Relaxed point defects in MgInPSe (R3m)

Each is one defect in a periodic cell, named by the atoms that it adds and removes. Nearby atoms may have rearranged, and its site needn't be the most stable one. Unless it was free, the lattice is the bulk crystal's, which may come from another functional.

In in place of one Se atom (In13Mg12P12Se11, charge +5), relaxed in r2SCAN+rVV10:
48
Lattice="-8.3514 2.4109 -6.8727 -2.0879 -8.438 -6.8727 -10.4393 1.2054 6.8727" pbc="T T T"
P -10.398 -6.006 -11.21
In -10.65 -3.535 -10.276
Se -4.244 -7.187 -7.871
Se -8.346 -0.102 -7.875
Se -14.584 -3.535 -7.812
Se -10.403 -3.681 -7.722
Se -6.172 -3.569 -7.681
Mg -12.538 -4.811 -6.981
Mg -10.459 -1.275 -6.957
Mg -8.255 -4.765 -6.884
Mg -16.099 -5.106 -6.671
Mg -9.011 2.017 -6.738
In -18.8 -3.619 -5.264
P -12.572 -4.789 -4.442
P -8.346 -4.817 -4.364
P -4.248 -4.802 -4.38
P -6.283 -1.277 -4.38
P -14.537 -1.161 -4.384
P -10.39 -1.214 -4.442
P -12.511 2.456 -4.442
P -16.772 -4.781 -4.238
P -18.789 -1.286 -4.235
In -10.458 -6.035 -4.046
In -14.47 -6.166 -3.606
In -6.297 -6.041 -3.583
In -12.466 -2.388 -3.634
In -8.379 -2.432 -3.581
In -14.567 1.247 -3.636
In -4.214 -2.433 -3.534
In -10.646 1.086 -3.53
In -16.49 -2.292 -3.371
In -6.295 0.983 -3.403
Se -12.5 -2.469 -0.974
Se -14.653 1.256 -0.977
Se -8.262 -2.416 -0.937
Se -4.117 -2.377 -0.918
Se -10.463 1.192 -0.931
Se -6.292 1.27 -0.849
Mg -12.604 -0.044 -0.179
Mg -8.344 -0.006 -0.107
Mg -4.236 0.019 -0.085
Mg -14.546 -3.62 -0.001
Mg -6.185 -3.57 -0.016
Mg -16.667 0.054 -0.002
Mg -10.379 -2.942 0.206
P -8.348 -0.05 2.431
P -12.614 -0.049 2.365
In -10.489 -1.011 3.265

In in place of one Se atom (In13Mg12P12Se11, charge -1), relaxed in r2SCAN+rVV10:
48
Lattice="-8.3514 2.4109 -6.8727 -2.0879 -8.438 -6.8727 -10.4393 1.2054 6.8727" pbc="T T T"
P -10.468 -5.985 -11.044
In -10.442 -3.55 -10.35
Se -14.452 -3.665 -7.837
Se -6.344 -3.507 -7.841
Se -4.326 -7.154 -7.679
Se -10.374 -3.454 -7.701
Se -8.252 0.39 -7.696
Mg -8.344 -4.857 -6.996
Mg -12.39 -4.828 -6.919
Mg -4.294 -4.709 -6.901
Mg -10.336 -0.99 -6.881
Mg -16.283 -5.107 -6.718
Mg -2.158 -7.94 -6.621
P -8.328 -4.847 -4.517
P -12.53 -4.836 -4.44
P -4.17 -4.797 -4.373
P -14.627 -1.19 -4.428
P -10.431 -1.185 -4.369
P -6.297 -1.211 -4.343
P -18.823 -1.127 -4.282
P -12.533 2.393 -4.343
P -16.631 -4.865 -4.244
In -16.713 -2.398 -3.66
In -12.543 -2.43 -3.683
In -6.28 -6.019 -3.633
In -8.38 -2.495 -3.622
In -4.183 -2.389 -3.58
In -14.65 1.215 -3.589
In -6.25 1.205 -3.582
In -14.538 -6.012 -3.465
In -10.416 -6.016 -3.543
In -10.467 1.192 -3.512
Se -12.639 -2.4 -0.986
In -10.073 -6.338 -0.877
Se -8.558 -2.724 -0.939
Se -4.209 -2.419 -0.899
Se -14.534 1.028 -0.91
Se -6.363 1.119 -0.903
Se -10.429 1.162 -0.851
Mg -6.319 -3.687 -0.063
Mg -8.416 -0.261 -0.092
Mg -12.472 -0.091 0.048
Mg -4.269 -0.026 0.017
Mg -16.743 0.1 0.002
Mg -10.856 -3.826 0.106
P -8.342 -0.014 2.39
P -12.517 0.021 2.57
In -10.383 -1.125 3.356

In in place of one Se atom (In13Mg12P12Se11, charge -3), relaxed in r2SCAN+rVV10:
48
Lattice="-8.3514 2.4109 -6.8727 -2.0879 -8.438 -6.8727 -10.4393 1.2054 6.8727" pbc="T T T"
P -10.551 -6.089 -11.113
In -10.385 -3.626 -10.557
Se -14.394 -3.662 -7.833
Se -10.383 -3.643 -7.804
Se -6.223 -3.593 -7.825
Se -4.288 -7.298 -7.645
Se -8.465 -0.064 -7.648
Mg -16.461 -4.885 -6.9
Mg -8.283 -4.784 -6.863
Mg -10.545 -1.267 -6.856
Mg -12.404 -4.86 -6.799
Mg -8.448 2.356 -6.77
P -8.394 -4.847 -4.363
P -4.154 -4.824 -4.385
P -14.623 -1.212 -4.397
P -6.256 -1.187 -4.387
P -16.585 -4.882 -4.327
P -12.43 -4.912 -4.312
P -10.485 -1.231 -4.335
P -18.785 -1.077 -4.326
P -12.574 2.384 -4.335
In -16.737 -2.432 -3.705
In -6.245 1.259 -3.695
In -6.281 -6.005 -3.632
In -12.569 -2.502 -3.605
In -8.342 -2.438 -3.631
In -4.179 -2.412 -3.576
In -14.715 1.211 -3.605
In -14.531 -6.007 -3.45
In -10.522 1.159 -3.457
In -10.369 -5.991 -2.903
Se -8.281 -2.199 -0.958
Se -4.28 -2.47 -0.89
Se -12.571 -2.356 -0.921
Se -14.588 1.137 -0.922
Se -6.261 1.267 -0.937
Se -10.504 1.167 -0.777
In -10.362 -5.987 -0.196
Mg -6.434 -3.716 -0.039
Mg -14.588 -3.643 -0.032
Mg -10.374 -3.382 -0.027
Mg -4.286 -0.059 0.016
Mg -16.714 0.036 -0.033
Mg -12.583 -0.034 0.089
Mg -8.322 0.124 0.072
P -12.515 0.008 2.601
P -8.381 0.124 2.559
In -10.382 -1.145 3.419

In in place of one Se atom (In13Mg12P12Se11, charge +2, atomic moments summing to 0.5 μB), relaxed in r2SCAN+rVV10:
48
Lattice="-8.3514 2.4109 -6.8727 -2.0879 -8.438 -6.8727 -10.4393 1.2054 6.8727" pbc="T T T"
P -10.414 -6.038 -11.068
In -10.428 -3.623 -10.346
Se -4.218 -7.191 -7.838
Se -6.245 -3.619 -7.788
Se -14.541 -3.655 -7.738
Se -10.423 -3.642 -7.683
Se -8.308 0.03 -7.74
Mg -16.633 -4.839 -6.959
Mg -8.306 -4.855 -6.917
Mg -14.568 -1.231 -6.9
Mg -10.402 -1.228 -6.876
Mg -12.46 -4.861 -6.752
Mg -4.208 -4.788 -6.82
Mg -8.81 2.187 -6.575
P -8.211 -4.856 -4.4
P -16.736 -4.794 -4.449
P -14.575 -1.257 -4.39
P -6.233 -1.252 -4.356
P -10.372 -1.186 -4.353
P -4.107 -4.834 -4.323
P -12.46 2.385 -4.34
P -18.777 -1.221 -4.212
P -12.389 -4.907 -4.139
In -10.111 -6.286 -3.658
In -14.656 -6.046 -3.712
In -12.464 -2.381 -3.66
In -8.327 -2.457 -3.608
In -16.647 -2.42 -3.566
In -14.533 1.137 -3.613
In -6.217 1.142 -3.589
In -6.158 -6.062 -3.55
In -4.153 -2.428 -3.545
In -10.422 1.181 -3.448
In -11.693 -5.288 -1.429
Se -8.339 -2.502 -0.932
Se -4.129 -2.426 -0.884
Se -12.581 -2.34 -0.933
Se -14.659 1.232 -0.949
Se -6.214 1.182 -0.927
Se -10.421 1.184 -0.795
Mg -8.284 -0.052 -0.106
Mg -16.679 -0.025 0.007
Mg -4.204 -0.041 0.022
Mg -12.583 0.086 0
Mg -10.46 -3.091 0.277
P -8.301 -0.181 2.408
P -12.509 -0.036 2.51
In -10.421 -1.19 3.352

In in place of one Se atom (In13Mg12P12Se11, charge +4, atomic moments summing to 0.5 μB), relaxed in r2SCAN+rVV10:
48
Lattice="-8.3514 2.4109 -6.8727 -2.0879 -8.438 -6.8727 -10.4393 1.2054 6.8727" pbc="T T T"
P -10.396 -6.005 -11.178
In -10.586 -3.56 -10.301
Se -4.231 -7.188 -7.85
Se -8.342 -0.08 -7.852
Se -14.579 -3.549 -7.803
Se -10.409 -3.662 -7.719
Se -6.195 -3.58 -7.695
Mg -12.53 -4.816 -6.946
Mg -8.276 -4.777 -6.876
Mg -10.451 -1.253 -6.934
Mg -16.189 -5.071 -6.707
Mg -8.917 2.078 -6.739
In -18.814 -3.628 -5.632
P -12.573 -4.791 -4.406
P -4.219 -4.812 -4.362
P -14.566 -1.178 -4.375
P -10.401 -1.202 -4.417
P -6.275 -1.249 -4.363
P -12.506 2.44 -4.418
P -16.774 -4.779 -4.251
P -8.346 -4.818 -4.347
P -18.791 -1.29 -4.249
In -10.462 -6.041 -4.011
In -14.54 -6.124 -3.611
In -6.281 -6.043 -3.586
In -12.479 -2.381 -3.625
In -8.372 -2.418 -3.585
In -14.565 1.23 -3.627
In -4.205 -2.429 -3.543
In -10.558 1.136 -3.539
In -16.552 -2.324 -3.411
In -6.283 1.05 -3.428
Se -12.52 -2.451 -0.961
Se -14.648 1.23 -0.963
Se -8.273 -2.408 -0.929
Se -4.128 -2.384 -0.913
Se -10.456 1.196 -0.919
Se -6.282 1.255 -0.846
Mg -12.587 -0.033 -0.138
Mg -8.345 0 -0.073
Mg -4.218 0.013 -0.062
Mg -14.566 -3.617 0.01
Mg -6.196 -3.578 -0.009
Mg -16.678 0.038 0.009
Mg -10.396 -3.043 0.168
P -12.594 -0.038 2.399
P -8.348 -0.054 2.466
In -10.487 -1.091 3.261

In in place of one Se atom (In13Mg12P12Se11, charge -2, atomic moments summing to 0.4 μB), loosely relaxed in r2SCAN+rVV10:
48
Lattice="-8.3514 2.4109 -6.8727 -2.0879 -8.438 -6.8727 -10.4393 1.2054 6.8727" pbc="T T T"
P -10.5 -6.063 -11.04
In -10.382 -3.594 -10.506
Se -14.542 -3.66 -7.791
Se -10.427 -3.624 -7.783
Se -6.252 -3.609 -7.814
Se -4.257 -7.279 -7.67
Se -8.433 -0.044 -7.672
Mg -16.574 -5.002 -6.865
Mg -8.324 -4.807 -6.901
Mg -12.478 -4.83 -6.829
Mg -10.51 -1.25 -6.845
Mg -8.533 2.309 -6.656
P -8.311 -4.8 -4.41
P -4.145 -4.812 -4.365
P -14.603 -1.199 -4.397
P -6.242 -1.183 -4.366
P -16.587 -4.857 -4.309
P -12.426 -4.874 -4.342
P -10.457 -1.213 -4.323
P -18.763 -1.094 -4.31
P -12.542 2.397 -4.324
In -16.7 -2.411 -3.654
In -6.254 -6.005 -3.599
In -12.55 -2.473 -3.604
In -8.327 -2.416 -3.596
In -4.154 -2.397 -3.575
In -14.679 1.215 -3.604
In -6.213 1.244 -3.634
In -14.508 -5.993 -3.48
In -10.5 1.169 -3.453
In -10.286 -5.939 -3.128
Se -4.237 -2.446 -0.891
Se -12.63 -2.322 -0.93
Se -8.356 -2.33 -0.916
Se -14.588 1.072 -0.93
Se -6.266 1.218 -0.909
Se -10.48 1.181 -0.792
In -10.46 -6.045 -0.424
Mg -6.355 -3.669 -0.035
Mg -14.615 -3.633 -0.014
Mg -10.535 -3.421 0.007
Mg -16.719 0.011 -0.015
Mg -8.334 0.043 0.045
Mg -4.252 -0.04 0.027
Mg -12.553 -0.016 0.088
P -8.347 0.112 2.533
P -12.49 0.02 2.6
In -10.356 -1.135 3.39

In in place of one P atom (In13Mg12P11Se12, charge -2), loosely relaxed in r2SCAN+rVV10:
48
Lattice="-8.3514 2.4109 -6.8727 -2.0879 -8.438 -6.8727 -10.4393 1.2054 6.8727" pbc="T T T"
In -10.515 -6.072 -11.563
In -10.343 -3.668 -10.363
Se -4.247 -7.206 -7.896
Se -8.363 -0.074 -7.895
Se -14.611 -3.616 -7.754
Se -6.22 -3.591 -7.769
Se -10.412 -3.547 -7.634
Mg -16.723 -4.819 -6.888
Mg -12.506 -4.803 -6.879
Mg -8.308 -4.793 -6.881
Mg -14.611 -1.202 -6.861
Mg -4.177 -4.868 -6.812
Mg -6.304 -1.184 -6.812
Mg -10.436 -1.136 -6.775
P -12.512 -4.864 -4.369
P -16.66 -4.797 -4.39
P -8.236 -4.754 -4.373
P -18.746 -1.18 -4.39
P -4.112 -4.849 -4.298
P -14.597 -1.198 -4.346
P -10.511 -1.24 -4.265
P -6.252 -1.138 -4.297
P -12.593 2.366 -4.263
In -14.631 -6.049 -3.676
In -10.333 -5.967 -3.711
In -6.204 -6.055 -3.583
In -12.554 -2.482 -3.569
In -4.264 -2.465 -3.573
In -16.679 -2.399 -3.603
In -8.345 -2.343 -3.583
In -14.687 1.212 -3.567
In -6.261 1.313 -3.488
In -10.475 1.184 -3.42
Se -10.359 -5.98 -1.061
Se -12.553 -2.447 -0.881
Se -8.349 -2.404 -0.881
Se -4.178 -2.409 -0.861
Se -14.657 1.199 -0.881
Se -6.191 1.199 -0.759
Se -10.499 1.172 -0.712
Mg -10.446 -3.634 -0.015
Mg -12.6 -0.044 0.031
Mg -8.326 0.013 -0.004
Mg -4.116 -0.028 0.099
P -12.599 -0.044 2.53
P -8.377 0.032 2.506
In -10.462 -1.209 3.197
Mg -10.421 1.217 6.424

In in place of one P atom (In13Mg12P11Se12, charge -1, atomic moments summing to 0.4 μB), loosely relaxed in r2SCAN+rVV10:
48
Lattice="-8.3514 2.4109 -6.8727 -2.0879 -8.438 -6.8727 -10.4393 1.2054 6.8727" pbc="T T T"
In -10.506 -6.064 -11.218
In -10.371 -3.492 -10.474
Se -4.204 -7.221 -7.796
Se -14.584 -3.607 -7.761
Se -6.245 -3.608 -7.778
Se -8.357 -0.031 -7.796
Se -10.414 -3.584 -7.739
Mg -16.666 -4.821 -6.878
Mg -12.491 -4.837 -6.906
Mg -8.333 -4.81 -6.883
Mg -14.601 -1.198 -6.862
Mg -4.184 -4.826 -6.835
Mg -10.45 -1.207 -6.825
Mg -6.271 -1.212 -6.839
P -12.495 -4.884 -4.375
P -16.582 -4.804 -4.375
P -8.271 -4.777 -4.36
P -18.715 -1.111 -4.373
P -4.171 -4.796 -4.329
P -10.525 -1.321 -4.32
P -14.611 -1.206 -4.342
P -6.241 -1.214 -4.333
P -12.67 2.395 -4.323
In -14.572 -6.065 -3.6
In -10.348 -5.976 -3.618
In -6.22 -6.049 -3.57
In -12.584 -2.506 -3.563
In -16.694 -2.405 -3.586
In -8.349 -2.365 -3.571
In -10.64 1.089 -3.585
In -14.725 1.2 -3.567
In -6.122 1.203 -3.608
In -4.225 -2.438 -3.549
Se -10.369 -5.988 -0.941
Se -12.542 -2.44 -0.883
Se -8.328 -2.39 -0.889
Se -4.166 -2.403 -0.865
Se -14.647 1.206 -0.886
Se -10.5 1.172 -0.852
Se -6.226 1.214 -0.871
Mg -10.419 -3.587 -0.004
Mg -12.567 -0.023 0.013
Mg -8.349 0.04 -0.037
Mg -4.184 -0.003 0.044
P -12.578 -0.03 2.529
P -8.389 0.059 2.496
In -10.45 -1.151 3.272
Mg -10.409 1.222 6.594

In in place of one Mg atom (In13Mg11P12Se12, charge -1), relaxed in r2SCAN+rVV10:
48
Lattice="-8.3514 2.4109 -6.8727 -2.0879 -8.438 -6.8727 -10.4393 1.2054 6.8727" pbc="T T T"
P -10.44 -6.023 -11.506
In -10.429 -3.678 -10.524
Se -10.464 -3.752 -7.818
Se -14.446 -3.643 -7.768
Se -6.227 -3.594 -7.812
Se -4.579 -7.129 -7.668
Se -8.457 -0.376 -7.674
Mg -8.3 -4.794 -6.907
Mg -16.49 -4.852 -6.833
Mg -12.473 -4.93 -6.789
Mg -4.212 -4.789 -6.837
Mg -10.592 -1.388 -6.849
Mg -6.256 -1.252 -6.84
P -8.319 -4.803 -4.38
P -14.621 -1.211 -4.36
P -16.674 -4.843 -4.337
P -4.161 -4.804 -4.332
P -18.793 -1.178 -4.338
P -10.465 -1.232 -4.338
P -6.247 -1.201 -4.335
P -12.568 2.405 -4.336
P -12.513 -4.86 -4.245
In -10.403 1.229 -3.689
In -6.314 1.247 -3.66
In -6.244 -6.024 -3.58
In -16.715 -2.422 -3.613
In -8.344 -2.395 -3.58
In -12.546 -2.423 -3.54
In -4.169 -2.402 -3.527
In -14.637 1.192 -3.539
In -14.627 -6.033 -3.404
In -10.373 -5.991 -3.432
Se -6.411 1.252 -0.953
Se -9.892 -5.728 -0.854
Se -12.538 -2.426 -0.856
Se -4.231 -2.438 -0.858
Se -8.294 -2.261 -0.897
Se -14.628 1.191 -0.857
Se -10.505 1.171 -0.946
In -12.438 -7.165 -0.688
Mg -6.335 -3.66 -0.018
Mg -10.356 -3.442 0.036
Mg -4.432 -0.036 0.027
Mg -12.547 -0.018 0.055
Mg -8.427 0.092 0.078
P -12.51 0.009 2.594
P -8.379 0.03 2.623
In -10.45 -1.219 3.458

One interstitial Mg atom (In23Mg24P23Se23, charge +2), relaxed in r2SCAN+rVV10:
93
Lattice="0 2.4109 13.7455 12.5272 -2.4109 6.8727 10.4393 10.8489 0" pbc="T T T"
Mg 10.437 10.848 0.014
P 4.17 -0.011 2.524
P 6.269 3.602 2.537
P 8.345 7.228 2.541
P 10.434 10.855 2.533
In 4.177 2.403 3.322
In 8.351 2.403 3.323
In 6.269 6.006 3.315
In 10.41 6.019 3.34
In 12.511 9.666 3.333
Se 10.447 -1.198 6
Se 4.186 2.388 5.991
Se 8.361 2.386 5.984
Se 12.543 2.42 5.966
Se 6.266 5.982 5.992
Se 10.43 6.02 6.002
Se 12.533 9.642 5.995
Se 16.705 9.612 5.979
Se 8.383 9.656 5.986
Se 14.604 6.027 6.062
Se 18.793 6.034 6.062
Mg 2.089 1.204 6.872
Mg 6.272 1.187 6.868
Mg 10.454 1.211 6.878
Mg 14.589 1.182 6.9
Mg 4.175 4.79 6.874
Mg 8.359 4.786 6.874
Mg 12.495 4.808 6.903
Mg 16.7 4.815 6.917
Mg 10.457 8.432 6.87
Mg 14.608 8.46 6.907
Mg 18.804 8.467 6.907
P 2.095 1.201 9.395
P 6.271 1.19 9.392
P 10.45 1.215 9.399
P 14.618 1.196 9.412
P 4.179 4.772 9.399
P 8.34 4.811 9.395
P 12.519 4.816 9.416
P 16.699 4.803 9.437
P 10.434 8.447 9.391
P 14.602 8.44 9.431
P 18.797 8.444 9.43
In 16.698 7.228 10.089
In 8.364 0.014 10.173
In 12.522 0.003 10.194
In 2.076 3.593 10.203
In 6.274 3.583 10.198
In 10.432 3.614 10.196
In 14.595 3.597 10.188
In 8.4 7.194 10.187
In 12.508 7.219 10.18
In 20.886 7.225 10.18
In 10.465 10.845 10.206
In 14.619 10.858 10.182
Se 8.314 7.245 12.838
Se 8.384 0.025 12.854
Se 12.528 -0.01 12.863
Se 2.076 3.614 12.861
Se 6.26 3.601 12.863
Se 10.44 3.628 12.864
Se 14.611 3.573 12.867
Se 12.478 7.249 12.858
Se 16.698 7.23 12.929
Se 10.434 10.852 12.869
Se 14.582 10.869 12.859
Mg 4.162 2.427 13.75
Mg 8.361 2.43 13.748
Mg 12.507 2.39 13.741
Mg 10.397 6.031 13.739
Mg 14.478 5.952 13.691
Mg 18.915 5.95 13.691
Mg 20.889 9.648 13.749
Mg 16.705 9.791 13.688
Mg 6.275 5.995 13.771
Mg 8.372 9.635 13.773
Mg 12.513 9.65 13.754
Mg 16.699 7.236 15.481
P 8.369 2.404 16.269
P 12.542 2.41 16.264
P 10.433 6.036 16.261
P 14.639 6.047 16.295
P 18.762 6.048 16.295
P 16.703 9.613 16.294
P 12.48 9.667 16.278
P 20.924 9.669 16.275
In 10.452 1.227 17.086
In 6.267 1.269 17.07
In 12.465 4.792 17.06
In 16.699 4.68 17.187
In 14.489 8.51 17.191
In 18.911 8.512 17.191
Se 16.698 4.806 19.802

In in place of one Mg atom (In24Mg22P23Se23, charge +1), relaxed in r2SCAN+rVV10:
92
Lattice="0 2.4109 13.7455 12.5272 -2.4109 6.8727 10.4393 10.8489 0" pbc="T T T"
In 10.438 10.846 0.108
P 4.182 0.01 2.517
P 6.267 3.616 2.514
P 8.358 7.218 2.521
P 10.437 10.845 2.624
In 4.185 2.417 3.314
In 8.351 2.416 3.301
In 6.254 6.019 3.311
In 10.439 6.012 3.32
In 12.587 9.604 3.32
Se 10.429 -1.203 5.972
Se 4.173 2.417 5.982
Se 8.347 2.403 5.974
Se 12.523 2.41 5.975
Se 6.258 6.023 5.982
Se 10.435 6.023 5.987
Se 14.617 6.028 5.986
Se 8.355 9.643 5.979
Se 12.516 9.641 5.98
Se 16.706 9.65 5.977
Mg 2.094 1.205 6.858
Mg 6.257 1.211 6.864
Mg 10.438 1.242 6.878
Mg 14.607 1.236 6.878
Mg 4.171 4.824 6.873
Mg 8.345 4.818 6.863
Mg 12.526 4.825 6.867
Mg 16.7 4.812 6.865
Mg 10.434 8.428 6.876
Mg 14.616 8.439 6.866
Mg 18.756 8.419 6.882
P 2.101 1.198 9.386
P 6.265 1.209 9.384
P 10.428 1.207 9.391
P 14.627 1.207 9.392
P 4.187 4.825 9.403
P 8.351 4.826 9.384
P 12.523 4.82 9.389
P 16.707 4.823 9.387
P 10.439 8.43 9.404
P 14.617 8.436 9.387
P 18.782 8.45 9.395
In 2.085 3.613 10.11
In 10.441 10.85 10.115
In 8.337 0.007 10.188
In 12.524 0.067 10.19
In 6.271 3.612 10.174
In 10.431 3.627 10.179
In 14.614 3.627 10.177
In 8.34 7.23 10.175
In 12.533 7.228 10.175
In 16.693 7.226 10.185
In 20.813 7.193 10.193
In 14.631 10.839 10.169
Se 2.096 3.618 12.842
Se 8.358 7.237 12.848
Se 12.518 7.235 12.85
Se 10.439 10.836 12.847
Se 14.616 10.847 12.846
Se 8.349 0.006 12.857
Se 12.524 -0.008 12.854
Se 6.258 3.622 12.851
Se 10.434 3.615 12.853
Se 14.612 3.615 12.851
Se 16.701 7.23 12.856
Mg 8.347 2.415 13.743
Mg 12.524 2.415 13.73
Mg 6.27 6.03 13.739
Mg 10.436 6.024 13.74
Mg 14.61 6.027 13.737
Mg 18.787 6.022 13.738
Mg 16.706 9.639 13.738
Mg 20.868 9.643 13.734
Mg 4.206 2.389 13.752
Mg 8.317 9.628 13.754
Mg 12.562 9.626 13.755
P 8.347 2.414 16.272
P 12.53 2.425 16.259
P 10.439 6.027 16.26
P 14.62 6.03 16.26
P 18.788 6.025 16.259
P 12.525 9.63 16.267
P 16.7 9.643 16.26
P 20.87 9.635 16.262
In 6.265 1.196 17.049
In 10.445 1.202 16.984
In 12.528 4.84 17.043
In 16.7 4.825 17.05
In 18.776 8.426 17.044
In 14.623 8.429 17.059
Se 16.704 4.808 19.725
Se 18.789 8.438 19.72

Se in place of one P atom (In23Mg23P22Se24, charge +1), relaxed in r2SCAN+rVV10:
92
Lattice="0 2.4109 13.7455 12.5272 -2.4109 6.8727 10.4393 10.8489 0" pbc="T T T"
P 4.205 0.022 2.502
P 6.27 3.609 2.506
P 8.356 7.198 2.504
Se 10.438 10.85 2.55
In 4.193 2.424 3.33
In 8.354 2.408 3.305
In 6.246 6.008 3.307
In 10.439 5.997 3.325
In 12.69 9.548 3.353
Se 10.432 -1.205 5.989
Se 4.177 2.419 5.99
Se 8.346 2.41 5.977
Se 12.524 2.409 5.973
Se 6.264 6.032 5.976
Se 10.437 6.018 5.984
Se 14.606 6.031 5.973
Se 8.353 9.646 5.989
Se 12.518 9.646 5.987
Se 16.691 9.649 5.975
Mg 10.436 1.215 6.848
Mg 14.616 1.218 6.847
Mg 18.774 8.433 6.846
Mg 2.1 1.214 6.88
Mg 6.262 1.207 6.867
Mg 4.176 4.831 6.875
Mg 8.343 4.818 6.864
Mg 12.529 4.816 6.863
Mg 16.695 4.824 6.855
Mg 10.436 8.417 6.878
Mg 14.618 8.432 6.874
P 2.084 1.204 9.4
P 6.259 1.21 9.389
P 10.409 1.221 9.376
P 14.649 1.226 9.374
P 4.177 4.827 9.397
P 8.342 4.825 9.384
P 12.53 4.815 9.383
P 16.715 4.829 9.377
P 10.441 8.438 9.396
P 14.599 8.444 9.391
P 18.76 8.457 9.373
In 8.327 0.012 10.198
In 12.528 0.19 10.226
In 2.091 3.617 10.172
In 6.258 3.62 10.178
In 10.428 3.642 10.175
In 14.624 3.644 10.181
In 20.711 7.137 10.228
In 8.35 7.23 10.177
In 12.521 7.221 10.178
In 16.67 7.23 10.176
In 10.435 10.845 10.177
In 14.611 10.85 10.177
Se 10.443 3.598 12.846
Se 12.528 7.222 12.85
Se 16.705 7.231 12.845
Se 8.343 0.001 12.857
Se 12.524 -0.009 12.859
Se 2.091 3.618 12.863
Se 6.266 3.617 12.852
Se 14.613 3.608 12.85
Se 8.359 7.225 12.851
Se 10.439 10.84 12.867
Se 14.616 10.844 12.851
Mg 4.186 2.404 13.721
Mg 8.351 2.412 13.74
Mg 6.266 6.028 13.728
Mg 10.443 6.011 13.729
Mg 14.618 6.02 13.731
Mg 8.339 9.633 13.721
Mg 12.536 9.629 13.721
Mg 16.698 9.637 13.739
Mg 12.529 2.415 13.754
Mg 18.779 6.023 13.752
Mg 20.86 9.653 13.754
P 12.528 9.608 16.25
P 8.359 2.415 16.262
P 12.528 2.407 16.275
P 10.441 6.02 16.253
P 14.618 6.016 16.253
P 18.796 6.028 16.269
P 16.7 9.645 16.26
P 20.877 9.64 16.272
In 6.287 1.198 17.047
In 10.438 1.202 17.044
In 12.529 4.819 17.043
In 16.705 4.824 17.048
In 14.634 8.411 17.048
In 18.783 8.435 17.048
Se 16.707 4.824 19.723
Se 18.785 8.436 19.723
Mg 12.526 -0.001 20.534

P in place of one Se atom (In23Mg23P24Se22, charge -1), relaxed in r2SCAN+rVV10:
92
Lattice="0 2.4109 13.7455 12.5272 -2.4109 6.8727 10.4393 10.8489 0" pbc="T T T"
P 4.174 -0.006 2.511
P 6.257 3.617 2.524
P 8.347 7.232 2.498
P 10.442 10.86 2.499
In 4.168 2.402 3.301
In 8.354 2.412 3.295
In 6.274 6.034 3.301
In 10.44 6.047 3.284
In 12.512 9.633 3.283
Se 10.442 -1.186 5.985
Se 4.164 2.401 5.983
Se 8.346 2.419 5.98
Se 12.521 2.425 5.982
Se 6.254 6.025 5.987
Se 10.433 6.042 5.976
Se 14.613 6.027 5.99
Se 8.35 9.642 5.968
Se 12.529 9.643 5.97
Se 16.705 9.641 5.981
Mg 2.073 1.196 6.887
Mg 6.261 1.204 6.871
Mg 10.436 1.21 6.87
Mg 14.605 1.207 6.869
Mg 4.172 4.813 6.878
Mg 8.351 4.831 6.872
Mg 12.516 4.835 6.872
Mg 16.704 4.823 6.874
Mg 14.612 8.442 6.876
Mg 18.806 8.429 6.856
Mg 10.438 8.453 6.884
P 2.05 1.182 9.398
P 6.262 1.202 9.393
P 10.441 1.217 9.395
P 14.612 1.213 9.396
P 4.17 4.821 9.398
P 8.345 4.834 9.395
P 12.525 4.834 9.396
P 16.703 4.824 9.399
P 14.606 8.448 9.4
P 18.795 8.439 9.384
P 10.441 8.488 9.396
In 8.351 -0.001 10.174
In 12.523 -0.008 10.174
In 2.089 3.58 10.185
In 6.26 3.614 10.175
In 10.431 3.63 10.176
In 14.608 3.625 10.178
In 16.698 7.243 10.169
In 20.892 7.226 10.155
In 8.381 7.252 10.186
In 12.496 7.254 10.184
In 14.588 10.87 10.184
In 10.44 10.849 10.438
Se 8.37 -0.005 12.856
Se 12.528 0.011 12.854
Se 2.083 3.632 12.858
Se 6.257 3.609 12.857
Se 10.438 3.626 12.859
Se 14.614 3.613 12.86
Se 8.331 7.228 12.857
Se 12.546 7.228 12.856
Se 16.712 7.228 12.854
P 10.443 10.848 12.916
Se 14.633 10.833 12.857
Mg 4.157 2.398 13.727
Mg 8.351 2.409 13.745
Mg 6.258 6.023 13.743
Mg 14.618 6.03 13.747
Mg 10.438 6.053 13.73
Mg 16.713 9.642 13.745
Mg 8.433 9.69 13.693
Mg 12.451 9.69 13.697
Mg 10.436 13.167 13.693
Mg 12.522 2.415 13.756
Mg 18.799 6.027 13.753
Mg 20.895 9.633 13.76
P 12.54 9.638 16.247
P 8.36 2.409 16.268
P 12.53 2.403 16.278
P 10.442 6.036 16.258
P 14.623 6.029 16.273
P 18.803 6.037 16.277
P 16.716 9.635 16.268
P 20.925 9.622 16.27
In 6.265 1.2 17.041
In 12.525 4.819 17.042
In 16.714 4.821 17.049
In 14.614 8.446 17.049
In 10.44 1.169 17.057
In 18.825 8.458 17.062
Se 16.696 4.822 19.732
Se 18.781 8.427 19.733
